Relaxed structures from a DFT study of Te on O's site in ZrO2 (P21/c)

They can include metastable forms and reference structures, such as a clean host or a free molecule. Learned potentials proposed many of the starting structures, and made any amorphous part.

A periodic cell (O95TeZr48, charge +4), relaxed in HSE06:
144
Lattice="-4.2917 -10.4497 -5.2508 4.2917 -10.4497 5.2508 -11.1685 5.2249 5.2802" pbc="T T T"
Zr -3.356 -10.171 -3.576
O -4.96 -9.06 -2.703
O -4.535 -11.754 -2.495
O -4.493 -6.533 -2.478
O -2.544 -4.249 -1.851
O -7.805 -9.536 -1.803
O -2.597 -9.514 -1.81
O -2.666 -14.881 -1.723
Zr -6.082 -10.628 -1.463
Zr -6.071 -5.441 -1.507
Zr -3.811 -13.279 -1.06
Zr -8.971 -8.042 -1.08
Zr -3.844 -8.011 -1.065
O -2.062 -17.491 -0.814
O -7.241 -12.172 -0.788
O -2.096 -12.178 -0.814
O -12.334 -6.972 -0.778
O -7.26 -6.945 -0.793
O -2.114 -6.888 -0.79
O -1.797 -1.728 -0.627
O -5.372 -3.949 -0.15
O -0.135 -19.947 -0.102
O -5.385 -14.409 -0.066
O -0.232 -14.449 -0.105
O -10.555 -9.172 -0.086
O -5.389 -9.166 -0.094
O -0.252 -9.192 -0.132
O -10.53 -3.949 -0.093
O -4.918 -11.705 0.137
O -10.053 -6.468 0.138
O -4.945 -6.499 0.138
O -0.338 -4.004 0.085
O -3.058 -13.913 0.831
O -8.236 -8.717 0.815
O -3.069 -8.707 0.805
O -13.374 -3.493 0.844
O -8.188 -3.495 0.798
O -3.162 -3.502 0.814
Zr -1.386 -18.063 1.137
Zr -6.473 -12.834 1.108
Zr -1.335 -12.841 1.104
Zr -6.52 -7.636 1.117
Zr -1.375 -7.616 1.096
Zr -11.669 -2.423 1.12
Zr -6.457 -2.41 1.088
Zr -11.512 -7.615 1.162
Zr -1.598 -2.452 1.349
Zr 0.893 -15.481 1.534
Zr -4.232 -15.427 1.536
Zr -9.399 -10.254 1.547
Zr -4.246 -10.226 1.549
Zr 0.835 -10.225 1.472
Zr -9.365 -4.974 1.548
Zr -4.298 -5.057 1.553
Zr -4.289 0.231 1.558
Zr 0.858 -5.157 1.677
O -2.523 -16.564 1.818
O -7.685 -11.349 1.826
O -2.503 -11.313 1.832
O -12.863 -6.144 1.82
O -7.67 -6.1 1.843
O -7.648 -0.906 1.803
O -2.54 -6.105 1.862
O -2.611 -0.866 1.913
O -5.825 -14.337 2.533
O -0.627 -14.318 2.523
O -10.979 -9.112 2.541
O -5.811 -9.108 2.503
O -0.681 -9.098 2.505
O -10.966 -3.889 2.529
O -5.817 -3.896 2.515
O -5.842 1.375 2.523
O -0.678 -3.882 2.615
O -5.38 -16.987 2.716
O -5.346 -11.796 2.75
O -0.174 -11.795 2.749
O -10.501 -1.344 2.747
O -5.348 -1.348 2.748
O -10.514 -11.795 2.781
O -10.505 -6.577 2.751
O -5.356 -6.581 2.769
O -0.23 -6.581 2.766
O -8.624 -14.777 3.407
O -3.488 -14.79 3.42
O -8.643 -9.576 3.423
O 1.616 -9.571 3.38
O -8.642 -4.34 3.449
O -3.477 -4.304 3.416
O -8.599 0.8 3.437
O -3.492 -9.552 3.484
Zr -6.937 -10.688 3.715
Zr -1.771 -10.672 3.722
Zr -6.935 -5.448 3.735
Zr -12.066 -0.229 3.727
Zr -6.908 -0.249 3.745
Zr -6.866 -15.811 3.758
Zr -12.067 -10.702 3.79
Zr -12.054 -5.46 3.751
Zr -1.81 -5.426 3.762
Zr 0.481 -13.285 4.128
Zr -9.825 -13.31 4.193
Zr -4.652 -13.274 4.153
Zr -9.842 -8.098 4.162
Zr -4.711 -8.055 4.154
Zr 0.472 -8.062 4.156
Zr -9.829 -2.843 4.185
Zr -4.676 -2.818 4.156
O -2.941 -12.178 4.448
O -8.124 -6.977 4.434
O -8.142 -12.188 4.479
O -2.98 -6.931 4.532
O -8.116 -1.738 4.47
O -6.196 -9.235 5.084
O -1.117 -9.158 5.148
O -6.25 -3.94 5.143
Te -10.276 2.718 5.172
O -10.958 -11.796 5.429
O -5.809 -11.787 5.353
O -0.593 -11.704 5.358
O -10.95 -6.508 5.371
O -5.796 -6.5 5.386
O -0.592 -6.484 5.358
O -10.948 -1.277 5.402
O -5.786 -1.278 5.389
O -9.07 -8.783 6.026
O 1.221 -8.748 6.044
O -3.879 -3.53 6.031
O -9.084 -3.512 6.073
O -3.987 -8.655 6.244
Zr -7.43 -7.638 6.305
Zr -2.066 -7.613 6.299
O -9.093 1.735 6.289
Zr -7.373 -2.37 6.358
Zr -5.128 -10.418 6.728
Zr -5.162 -4.899 6.74
O -8.538 -11.34 7.133
O -8.635 -6.166 7.075
O -8.556 -0.887 7.122
O -3.514 -6.273 7.195
O -6.533 -9.054 7.63
O -6.701 -3.842 7.766
O -6.241 -6.431 7.919
Zr -4.687 -7.793 8.062
Zr -7.891 -5.369 8.861

A periodic cell (O95TeZr48, charge +2), relaxed in HSE06:
144
Lattice="-4.2917 -10.4497 -5.2508 4.2917 -10.4497 5.2508 -11.1685 5.2249 5.2802" pbc="T T T"
Zr -3.329 -10.134 -3.614
O -4.949 -9.065 -2.716
O -4.513 -11.77 -2.465
O -4.488 -6.545 -2.491
O -2.577 -4.269 -1.866
O -7.788 -9.546 -1.815
O -2.592 -9.528 -1.782
O -2.681 -14.874 -1.748
Zr -6.061 -10.659 -1.491
Zr -6.065 -5.448 -1.522
Zr -3.811 -13.28 -1.067
Zr -8.972 -8.054 -1.08
Zr -3.822 -8.022 -1.067
O -12.081 -7.106 -0.851
O -2.08 -17.474 -0.843
O -7.241 -12.178 -0.78
O -2.083 -12.192 -0.82
O -7.25 -6.964 -0.809
O -2.099 -6.903 -0.782
O -5.412 -3.955 -0.159
O -0.207 -19.834 -0.118
O -5.388 -14.418 -0.052
O -0.235 -14.448 -0.12
O -10.526 -9.207 -0.07
O -5.377 -9.178 -0.103
O -0.246 -9.209 -0.122
O -10.529 -3.953 -0.089
O -4.919 -11.711 0.149
O -4.94 -6.501 0.127
O -9.981 -6.462 0.165
O -0.586 -4.321 0.184
O -3.058 -13.916 0.835
O -8.219 -8.729 0.812
O -3.066 -8.709 0.817
O -13.383 -3.462 0.833
O -8.195 -3.482 0.808
O -3.202 -3.515 0.79
Zr -1.363 -18.08 1.105
Zr -6.47 -12.841 1.11
Zr -1.333 -12.846 1.101
Zr -6.511 -7.641 1.105
Zr -1.361 -7.597 1.089
Zr -11.668 -2.395 1.131
Zr -6.454 -2.411 1.084
Zr -11.504 -7.608 1.172
Zr -1.546 -2.542 1.288
Zr 0.906 -15.489 1.531
Zr -4.228 -15.439 1.531
Zr -9.398 -10.262 1.544
Zr -4.245 -10.223 1.545
Zr 0.828 -10.219 1.465
Zr -4.298 -5.058 1.545
Zr 0.815 -5.076 1.58
Zr -9.361 -4.977 1.557
Zr -4.247 0.212 1.551
O -2.519 -16.569 1.799
O -7.681 -11.353 1.827
O -2.511 -11.313 1.829
O -7.644 -6.094 1.827
O -12.716 -6.038 1.847
O -7.639 -0.887 1.791
O -2.574 -6.14 1.892
O -2.579 -0.899 1.89
O -5.824 -14.345 2.533
O -0.644 -14.321 2.506
O -10.973 -9.108 2.536
O -5.815 -9.116 2.505
O -0.693 -9.083 2.51
O -10.949 -3.864 2.539
O -5.817 -3.901 2.512
O -5.827 1.355 2.528
O -5.368 -16.995 2.703
O -0.191 -11.783 2.74
O -0.229 -6.55 2.742
O -0.701 -3.88 2.659
O -5.339 -1.361 2.745
O -10.522 -11.791 2.769
O -5.348 -11.805 2.756
O -10.452 -6.587 2.769
O -5.352 -6.598 2.764
O -10.493 -1.331 2.75
O -8.64 -14.817 3.44
O -3.497 -14.807 3.424
O -8.642 -9.586 3.426
O 1.61 -9.539 3.358
O -3.484 -4.317 3.422
O -3.504 -9.559 3.501
O -8.635 -4.369 3.459
O -8.617 0.77 3.474
Zr -6.933 -10.692 3.717
Zr -1.775 -10.67 3.726
Zr -6.929 -5.453 3.731
Zr -6.897 -0.256 3.741
Zr -6.85 -15.827 3.762
Zr -12.099 -10.682 3.755
Zr -12.043 -5.463 3.754
Zr -1.808 -5.437 3.762
Zr -12.039 -0.181 3.795
Zr 0.487 -13.281 4.121
Zr 0.45 -8.039 4.146
Zr -9.839 -13.301 4.174
Zr -4.657 -13.283 4.158
Zr -9.835 -8.099 4.167
Zr -4.717 -8.05 4.166
Zr -9.832 -2.839 4.181
Zr -4.673 -2.827 4.158
O -2.948 -12.185 4.439
O -8.107 -6.994 4.432
O -8.08 -1.775 4.433
O -8.13 -12.199 4.455
O 2.32 -12.136 4.551
O -2.99 -6.944 4.551
O -6.206 -9.229 5.1
O -6.239 -3.948 5.139
O -1.126 -9.156 5.151
Te -10.3 3.173 5.344
O -10.963 -11.786 5.404
O -5.806 -11.776 5.359
O -0.616 -11.699 5.356
O -10.941 -6.52 5.377
O -5.795 -6.494 5.363
O -0.61 -6.494 5.355
O -10.86 -1.394 5.405
O -5.773 -1.291 5.386
O -9.073 -8.768 6.037
O 1.223 -8.747 6.023
O -3.877 -3.537 6.047
O -9.065 -3.524 6.068
O -4.019 -8.635 6.301
Zr -7.416 -7.634 6.315
Zr -2.099 -7.629 6.329
Zr -7.388 -2.36 6.351
O -9.173 1.934 6.365
Zr -5.167 -4.918 6.744
Zr -5.135 -10.401 6.754
O -8.538 -0.819 7.046
O -8.542 -11.339 7.099
O -8.643 -6.147 7.058
O -3.549 -6.288 7.216
O -6.548 -9.054 7.671
O -6.695 -3.837 7.756
O -6.282 -6.439 7.867
Zr -4.728 -7.795 8.2
Zr -7.929 -5.371 8.86

A periodic cell (O95TeZr48, charge +3, net moment 1 μB), relaxed in HSE06:
144
Lattice="-4.2917 -10.4497 -5.2508 4.2917 -10.4497 5.2508 -11.1685 5.2249 5.2802" pbc="T T T"
Zr -3.349 -10.212 -3.739
O -4.955 -9.134 -2.787
O -4.522 -11.827 -2.524
O -4.501 -6.583 -2.508
O -7.803 -9.574 -1.855
O -2.626 -9.558 -1.852
O -2.612 -4.24 -1.854
O -2.6 -14.792 -1.827
Zr -6.038 -10.633 -1.525
Zr -6.118 -5.517 -1.536
Zr -3.784 -13.296 -1.066
Zr -8.995 -8.058 -1.056
Zr -3.807 -8.051 -1.1
O -2.107 -17.394 -0.791
O -2.096 -12.163 -0.772
O -7.225 -12.132 -0.835
O -12.402 -6.958 -0.772
O -7.277 -6.973 -0.773
O -2.107 -6.927 -0.776
O -5.367 -14.41 -0.115
O -0.216 -14.39 -0.111
O -10.55 -9.188 -0.069
O -5.373 -9.193 -0.139
O -0.221 -9.188 -0.106
O -10.576 -3.965 -0.1
O -5.425 -4.042 -0.112
O -0.247 -3.96 -0.102
O -4.9 -11.707 0.113
O -4.924 -6.528 0.125
O -10.085 -6.514 0.155
O -3.002 -3.449 0.687
O -3.048 -13.957 0.806
O -8.193 -8.756 0.792
O -3.031 -8.74 0.79
O -8.252 -3.559 0.768
O -13.325 -3.491 0.832
Zr -1.319 -18.048 1.097
Zr -6.457 -12.808 1.094
Zr -1.348 -12.842 1.104
Zr -11.644 -7.632 1.143
Zr -6.494 -7.619 1.116
Zr -1.333 -7.628 1.109
Zr -11.618 -2.386 1.149
Zr -1.198 -2.567 1.193
Zr -6.614 -2.427 1.161
Zr -4.262 -15.453 1.548
Zr 0.923 -15.445 1.513
Zr -4.229 -10.225 1.528
Zr 0.926 -10.25 1.502
Zr 0.964 -5.064 1.537
Zr -4.239 -5.022 1.529
Zr -9.387 -10.226 1.556
Zr -9.419 -5.028 1.553
Zr -4.462 0.233 1.641
O -2.56 -0.949 1.698
O -2.548 -16.59 1.828
O -2.522 -6.108 1.832
O -7.687 -11.36 1.854
O -2.512 -11.335 1.857
O -7.703 -6.152 1.87
O -12.861 -6.14 1.863
O -7.723 -0.905 1.888
O -0.707 -14.376 2.499
O -5.826 -14.315 2.511
O -10.962 -9.113 2.545
O -5.793 -9.093 2.506
O -0.563 -9.122 2.545
O -10.968 -3.892 2.546
O -5.786 -3.868 2.497
O -0.62 -3.926 2.537
O -5.904 1.372 2.573
O -5.348 -11.775 2.742
O -5.337 -6.54 2.739
O -5.354 -17.019 2.77
O -10.498 -11.787 2.777
O -0.198 -11.825 2.814
O -10.53 -6.57 2.789
O -0.215 -6.562 2.766
O -10.523 -1.349 2.786
O -5.395 -1.302 2.811
O -8.66 -14.803 3.43
O -3.501 -14.801 3.417
O -8.604 -9.521 3.423
O -3.473 -9.536 3.427
O 1.825 -9.494 3.39
O -8.609 -4.291 3.403
O -3.444 -4.282 3.367
O -8.657 0.864 3.454
Zr -6.895 -10.648 3.728
Zr -6.92 -5.433 3.729
Zr -1.79 -5.444 3.744
Zr -12.085 -0.23 3.749
Zr -6.925 -15.895 3.758
Zr -12.05 -10.666 3.767
Zr -1.837 -10.696 3.773
Zr -12.082 -5.446 3.758
Zr -6.964 -0.225 3.804
Zr 0.269 -13.441 4.129
Zr -4.718 -13.3 4.145
Zr -4.655 -2.804 4.134
Zr -9.735 -13.211 4.176
Zr -9.817 -8.059 4.182
Zr -4.682 -8.043 4.156
Zr 0.428 -7.965 4.192
Zr -9.839 -2.855 4.176
Zr -9.788 2.356 4.173
O -3.039 -12.184 4.456
O -8.085 -12.127 4.507
O -8.154 -6.868 4.548
O -2.98 -6.918 4.474
O -8.145 -1.717 4.513
Te 1.555 -10.875 4.898
O -11.29 -14.381 5.112
O -6.242 -9.165 5.137
O -6.196 -3.939 5.098
O -1.142 -9.174 5.187
O -5.779 -6.482 5.346
O -10.984 3.894 5.318
O -10.928 -11.7 5.395
O -5.779 -11.713 5.396
O -10.932 -6.491 5.437
O -0.636 -6.509 5.375
O -10.935 -1.287 5.416
O -5.789 -1.271 5.402
O -0.847 -11.818 5.468
O -9.036 -8.756 6.045
O -3.853 -3.485 5.996
O -3.932 -8.716 6.069
O 1.231 -8.692 6.087
O -9.013 -3.6 6.056
O -9.073 1.695 6.073
Zr -7.329 -2.384 6.343
Zr -7.336 -7.633 6.355
Zr -2.226 -7.61 6.368
Zr -4.989 -4.989 6.677
Zr -5.12 -10.227 6.792
O -8.56 -11.346 7.137
O -3.333 -6.069 7.068
O -8.535 -0.932 7.125
O -8.522 -6.228 7.324
O -6.566 -3.857 7.676
O -6.681 -9.108 7.789
O -6.033 -6.604 7.928
Zr -7.326 -5.333 8.827

A periodic cell (O95TeZr48, charge +2), relaxed in HSE06:
144
Lattice="-4.2917 -10.4497 -5.2508 4.2917 -10.4497 5.2508 -11.1685 5.2249 5.2802" pbc="T T T"
Zr -3.343 -10.202 -3.731
O -4.968 -9.101 -2.806
O -4.489 -11.771 -2.535
O -4.5 -6.572 -2.525
O -7.766 -9.532 -1.861
O -2.646 -14.798 -1.817
O -2.632 -9.56 -1.839
O -2.664 -4.399 -1.824
Zr -6.054 -10.68 -1.525
Zr -6.085 -5.472 -1.534
Zr -3.815 -13.262 -1.106
Zr -8.978 -8.059 -1.077
Zr -3.82 -8.054 -1.106
O -2.101 -17.484 -0.903
O -2.089 -12.172 -0.799
O -12.373 -6.985 -0.79
O -2.094 -6.961 -0.801
O -7.266 -6.945 -0.787
O -7.281 -12.099 -0.713
O -5.386 -14.372 -0.119
O -0.225 -14.389 -0.128
O -10.536 -9.184 -0.08
O -5.367 -9.178 -0.127
O -0.224 -9.199 -0.119
O -10.556 -3.958 -0.102
O -5.417 -4.012 -0.124
O -0.224 -3.967 -0.114
O -4.903 -11.705 0.114
O -4.925 -6.517 0.11
O -10.071 -6.497 0.15
O -3.067 -13.926 0.805
O -8.192 -8.748 0.799
O -3.03 -8.731 0.789
O -13.31 -3.464 0.846
O -8.24 -3.531 0.787
O -3.056 -3.534 0.764
Zr -1.295 -18.02 1.085
Zr -6.466 -12.795 1.118
Zr -1.353 -12.847 1.1
Zr -11.629 -7.623 1.129
Zr -6.491 -7.619 1.104
Zr -1.353 -7.594 1.091
Zr -11.61 -2.387 1.143
Zr -6.564 -2.42 1.127
Zr -1.344 -2.43 1.104
Zr 0.922 -15.448 1.516
Zr 0.891 -10.284 1.462
Zr -4.222 -10.215 1.529
Zr -4.283 -5.012 1.511
Zr 0.905 -4.997 1.522
Zr -4.257 -15.415 1.552
Zr -9.391 -10.225 1.555
Zr -9.408 -5.018 1.556
Zr -4.356 0.136 1.651
O -2.527 -16.553 1.784
O -2.49 -11.309 1.845
O -12.821 -6.106 1.842
O -2.565 -6.109 1.832
O -7.695 -11.347 1.887
O -7.695 -6.132 1.861
O -7.701 -0.898 1.867
O -2.627 -1.068 1.974
O -5.821 -14.314 2.526
O -0.675 -14.335 2.498
O -10.964 -9.116 2.537
O -5.791 -9.098 2.512
O -0.5 -9.038 2.528
O -10.96 -3.889 2.542
O -5.828 -3.873 2.505
O -0.676 -3.843 2.498
O -5.862 1.336 2.565
O -5.34 -11.772 2.747
O -5.355 -6.559 2.743
O -0.263 -6.464 2.737
O -5.347 -17.025 2.763
O -10.514 -11.796 2.769
O -0.176 -11.789 2.765
O -10.513 -6.578 2.781
O -10.506 -1.36 2.783
O -5.392 -1.329 2.8
O -3.489 -14.781 3.415
O -3.457 -9.53 3.428
O -3.509 -4.282 3.405
O -8.675 -14.838 3.455
O -8.623 -9.537 3.453
O -8.64 -4.325 3.46
O -8.654 0.837 3.462
Zr -12.081 -10.659 3.731
Zr -6.893 -10.639 3.738
Zr -12.082 -5.442 3.738
Zr -6.92 -5.431 3.734
Zr -1.846 -5.366 3.723
Zr -12.078 -0.225 3.743
Zr -6.916 -15.903 3.758
Zr -1.789 -10.681 3.772
Zr -6.948 -0.229 3.788
Zr 0.419 -13.38 4.135
Zr -4.702 -13.283 4.156
Zr -9.731 -13.218 4.166
Zr -9.824 -8.06 4.176
Zr -4.671 -8.035 4.155
Zr 0.285 -7.808 4.186
Zr -9.843 -2.839 4.191
Zr -4.679 -2.794 4.171
Zr -9.782 2.319 4.189
O 2.212 -12.305 4.308
O -3.008 -12.161 4.451
O -8.064 -12.145 4.49
O -8.135 -6.907 4.521
O -2.966 -6.919 4.469
O -8.125 -1.75 4.503
Te 1.547 -10.297 4.712
O -11.228 -14.362 5.113
O -6.251 -9.146 5.147
O -6.217 -3.93 5.125
O -1.18 -9.137 5.177
O -5.778 -6.468 5.349
O -0.758 -11.811 5.426
O -10.954 -11.689 5.378
O -5.763 -11.699 5.389
O -10.932 -6.483 5.407
O -0.671 -6.445 5.379
O -10.943 -1.277 5.41
O -5.796 -1.262 5.407
O -10.876 3.941 5.36
O 1.187 -8.599 6.022
O -3.872 -3.487 6.041
O -9.079 -8.682 6.106
O -3.944 -8.704 6.086
O -9.057 1.717 6.085
O -9.087 -3.509 6.173
Zr -7.35 -7.609 6.36
Zr -2.228 -7.639 6.39
Zr -7.358 -2.382 6.374
Zr -5.006 -4.992 6.695
Zr -5.118 -10.232 6.792
O -8.531 -11.322 7.09
O -3.335 -6.069 7.071
O -8.538 -0.862 7.083
O -8.455 -5.991 7.203
O -6.594 -3.889 7.725
O -6.69 -9.132 7.783
O -6.024 -6.683 7.922
Zr -7.255 -5.439 8.915

A periodic cell (O95TeZr48, charge +1, net moment 1 μB), relaxed in HSE06:
144
Lattice="-4.2917 -10.4497 -5.2508 4.2917 -10.4497 5.2508 -11.1685 5.2249 5.2802" pbc="T T T"
Zr -3.354 -10.213 -3.742
O -4.952 -9.155 -2.782
O -4.488 -11.834 -2.512
O -4.506 -6.605 -2.5
O -2.622 -4.272 -1.852
O -2.597 -14.767 -1.842
O -7.775 -9.565 -1.835
O -2.613 -9.55 -1.85
Zr -6.051 -10.68 -1.51
Zr -6.126 -5.523 -1.527
Zr -3.789 -13.3 -1.065
Zr -8.985 -8.081 -1.08
Zr -3.813 -8.065 -1.096
O -2.101 -12.152 -0.771
O -7.279 -6.982 -0.766
O -12.414 -6.945 -0.761
O -2.113 -6.923 -0.767
O -2.111 -17.317 -0.731
O -7.264 -12.117 -0.727
O -5.373 -14.402 -0.112
O -0.216 -14.381 -0.118
O -10.545 -9.181 -0.087
O -5.37 -9.187 -0.122
O -0.207 -9.164 -0.12
O -5.475 -4.052 -0.09
O -10.577 -3.965 -0.102
O -0.258 -3.941 -0.102
O -4.909 -11.716 0.122
O -10.086 -6.514 0.147
O -4.923 -6.534 0.134
O -3.027 -3.564 0.724
O -3.048 -13.969 0.803
O -8.194 -8.762 0.8
O -3.024 -8.752 0.787
O -13.319 -3.492 0.829
O -8.261 -3.544 0.773
Zr -1.341 -18.053 1.108
Zr -6.468 -12.814 1.118
Zr -1.343 -12.838 1.105
Zr -11.648 -7.624 1.135
Zr -6.493 -7.628 1.119
Zr -1.33 -7.633 1.116
Zr -11.62 -2.379 1.15
Zr -1.258 -2.51 1.212
Zr -6.603 -2.417 1.171
Zr -4.261 -15.46 1.54
Zr 0.918 -15.45 1.509
Zr -4.234 -10.226 1.53
Zr 0.97 -10.178 1.503
Zr -9.415 -5.024 1.539
Zr -4.238 -5.034 1.548
Zr 0.94 -5.044 1.536
Zr -9.393 -10.223 1.563
Zr -4.306 0.215 1.579
O -2.562 -11.351 1.844
O -2.552 -16.579 1.854
O -7.707 -11.368 1.892
O -2.532 -6.153 1.867
O -12.85 -6.134 1.87
O -7.697 -6.146 1.854
O -7.746 -0.912 1.891
O -2.609 -1.072 1.958
O -0.717 -14.426 2.485
O -5.827 -14.331 2.515
O -0.594 -9.164 2.519
O -10.959 -9.095 2.535
O -5.807 -9.103 2.518
O -10.961 -3.882 2.536
O -5.787 -3.882 2.505
O -0.639 -3.934 2.538
O -5.845 1.34 2.535
O -5.35 -17.034 2.771
O -0.308 -11.908 2.759
O -10.506 -11.759 2.79
O -5.363 -11.78 2.752
O -10.521 -6.558 2.784
O -5.352 -6.562 2.756
O -0.2 -6.592 2.768
O -10.527 -1.327 2.782
O -5.398 -1.322 2.813
O 1.914 -9.202 3.173
O -8.649 -14.799 3.439
O -3.512 -14.806 3.429
O -8.613 -9.52 3.439
O -3.477 -9.54 3.423
O -8.595 -4.282 3.367
O -3.445 -4.3 3.401
O -8.643 0.907 3.437
Zr -6.897 -10.64 3.74
Zr -6.915 -5.429 3.726
Zr -6.923 -15.905 3.753
Zr -12.058 -10.66 3.776
Zr -1.823 -10.71 3.759
Zr -1.767 -5.469 3.756
Zr -12.074 -5.444 3.767
Zr -12.09 -0.224 3.764
Zr -6.938 -0.21 3.769
Zr 0.255 -13.498 4.141
Zr -4.713 -13.301 4.15
Zr -9.824 -2.842 4.144
Zr -4.653 -2.811 4.14
Zr -9.734 -13.197 4.174
Zr -4.672 -8.051 4.166
Zr 0.514 -8.052 4.166
Zr -9.822 -8.042 4.184
Zr -9.816 2.38 4.18
O -3.053 -12.18 4.459
O -8.087 -12.12 4.518
O -8.138 -6.884 4.517
O -2.981 -6.928 4.485
O -8.145 -1.677 4.497
Te 1.57 -11.166 4.717
O -11.29 -14.339 5.116
O -6.241 -9.158 5.149
O -1.103 -9.186 5.146
O -6.191 -3.94 5.092
O -10.964 3.931 5.345
O -10.913 -11.69 5.402
O -5.785 -11.705 5.401
O -10.927 -6.474 5.424
O -5.776 -6.483 5.358
O -0.643 -6.492 5.38
O -10.939 -1.271 5.412
O -5.797 -1.265 5.412
O -0.878 -11.798 5.472
O -8.977 -3.599 5.924
O -3.855 -3.502 6.02
O -9.047 -8.736 6.06
O -3.91 -8.734 6.059
O 1.202 -8.631 6.122
O -9.07 1.692 6.064
Zr -7.348 -2.363 6.336
Zr -7.341 -7.608 6.362
Zr -2.179 -7.635 6.358
Zr -4.987 -5.001 6.691
Zr -5.12 -10.21 6.801
O -8.56 -11.347 7.141
O -3.337 -6.104 7.08
O -8.553 -0.93 7.134
O -8.494 -6.141 7.214
O -6.53 -3.807 7.66
O -6.689 -9.089 7.795
O -6.07 -6.576 7.95
Zr -7.365 -5.247 8.828

A periodic cell (O95TeZr48, charge +1, net moment 1 μB), relaxed in HSE06:
144
Lattice="-4.2917 -10.4497 -5.2508 4.2917 -10.4497 5.2508 -11.1685 5.2249 5.2802" pbc="T T T"
Zr -3.352 -10.211 -3.714
O -4.975 -9.108 -2.776
O -4.48 -11.777 -2.526
O -4.517 -6.589 -2.518
O -2.65 -14.806 -1.8
O -7.805 -9.603 -1.785
O -2.632 -9.566 -1.827
O -2.675 -4.437 -1.809
Zr -6.06 -10.672 -1.53
Zr -6.072 -5.443 -1.528
Zr -3.82 -13.257 -1.105
Zr -8.97 -8.061 -1.087
Zr -3.827 -8.056 -1.105
O -2.145 -17.477 -0.839
O -7.253 -12.159 -0.777
O -2.085 -12.179 -0.803
O -12.364 -6.999 -0.789
O -7.249 -6.961 -0.814
O -2.091 -6.978 -0.81
O -5.397 -14.353 -0.118
O -0.239 -14.408 -0.122
O -10.533 -9.189 -0.081
O -5.382 -9.174 -0.124
O -0.223 -9.205 -0.123
O -10.551 -3.957 -0.096
O -5.391 -3.975 -0.126
O -0.197 -4.002 -0.103
O -4.914 -11.694 0.114
O -4.929 -6.498 0.112
O -10.069 -6.492 0.155
O -3.093 -13.895 0.824
O -8.213 -8.715 0.824
O -3.058 -8.714 0.8
O -8.234 -3.503 0.807
O -3.07 -3.494 0.799
O -13.322 -3.472 0.852
Zr -1.392 -18.048 1.124
Zr -1.351 -12.854 1.103
Zr -6.474 -12.805 1.106
Zr -11.623 -7.625 1.132
Zr -6.495 -7.617 1.101
Zr -1.363 -7.6 1.101
Zr -11.62 -2.394 1.14
Zr -6.527 -2.39 1.116
Zr -1.339 -2.414 1.083
Zr 0.899 -15.478 1.515
Zr 0.906 -10.285 1.462
Zr -4.236 -10.216 1.531
Zr -4.289 -5.003 1.511
Zr 0.901 -5.005 1.535
Zr -4.26 -15.397 1.57
Zr -9.396 -10.223 1.551
Zr -9.4 -5.008 1.552
Zr -4.276 0.227 1.571
O -2.493 -16.451 1.787
O -7.685 -11.328 1.849
O -2.503 -11.299 1.831
O -12.814 -6.106 1.843
O -7.68 -6.107 1.841
O -2.565 -6.088 1.821
O -7.695 -0.895 1.86
O -2.551 -0.934 1.851
O -5.828 -14.302 2.533
O -0.659 -14.348 2.504
O -10.973 -9.126 2.544
O -5.807 -9.094 2.511
O -0.582 -9.032 2.506
O -10.96 -3.891 2.54
O -5.839 -3.868 2.506
O -0.676 -3.845 2.502
O -5.856 1.342 2.559
O -5.348 -11.771 2.749
O -0.219 -11.848 2.719
O -5.356 -6.558 2.74
O -5.358 -17.012 2.78
O -10.52 -11.812 2.771
O -10.506 -6.586 2.779
O -0.276 -6.461 2.752
O -10.505 -1.368 2.784
O -5.366 -1.325 2.774
O -3.5 -14.777 3.449
O -3.479 -9.542 3.436
O -3.536 -4.299 3.417
O -8.686 -14.844 3.47
O -8.64 -9.566 3.455
O -8.649 -4.344 3.471
O -8.638 0.828 3.457
Zr -6.905 -10.65 3.735
Zr -1.781 -10.661 3.747
Zr -12.074 -5.449 3.742
Zr -6.923 -5.439 3.737
Zr -1.861 -5.349 3.727
Zr -12.076 -0.239 3.748
Zr -6.923 -15.9 3.766
Zr -12.09 -10.681 3.751
Zr -6.914 -0.233 3.766
Zr 0.482 -13.358 4.134
Zr -4.696 -13.268 4.17
Zr -9.771 -13.242 4.189
Zr -9.831 -8.072 4.178
Zr -4.675 -8.035 4.155
Zr 0.237 -7.765 4.239
Zr -9.84 -2.84 4.194
Zr -4.696 -2.788 4.16
Zr -9.77 2.294 4.192
O 2.359 -12.42 4.321
O -2.995 -12.151 4.45
Te 1.449 -10.186 4.373
O -8.079 -12.167 4.474
O -8.118 -6.953 4.482
O -2.971 -6.921 4.461
O -8.117 -1.748 4.504
O -11.262 -14.416 5.144
O -6.248 -9.168 5.139
O -6.232 -3.935 5.132
O -1.226 -9.1 5.17
O -5.782 -6.471 5.348
O -0.728 -11.752 5.408
O -10.979 -11.717 5.383
O -5.775 -11.706 5.39
O -10.924 -6.5 5.398
O -0.717 -6.392 5.41
O -10.941 -1.296 5.42
O -5.789 -1.267 5.402
O -10.83 3.921 5.382
O -9.086 -8.712 6.102
O -3.962 -8.689 6.098
O -3.896 -3.476 6.053
O -9.041 1.697 6.094
O -9.082 -3.517 6.162
O 1.034 -8.436 6.296
Zr -7.352 -7.632 6.355
Zr -2.24 -7.631 6.41
Zr -7.357 -2.395 6.379
Zr -5.029 -4.992 6.711
Zr -5.116 -10.238 6.791
O -8.535 -11.335 7.089
O -3.347 -6.056 7.077
O -8.432 -6.045 7.133
O -8.554 -0.895 7.114
O -6.688 -9.155 7.784
O -6.62 -3.916 7.751
O -6.017 -6.71 7.924
Zr -7.272 -5.508 8.952
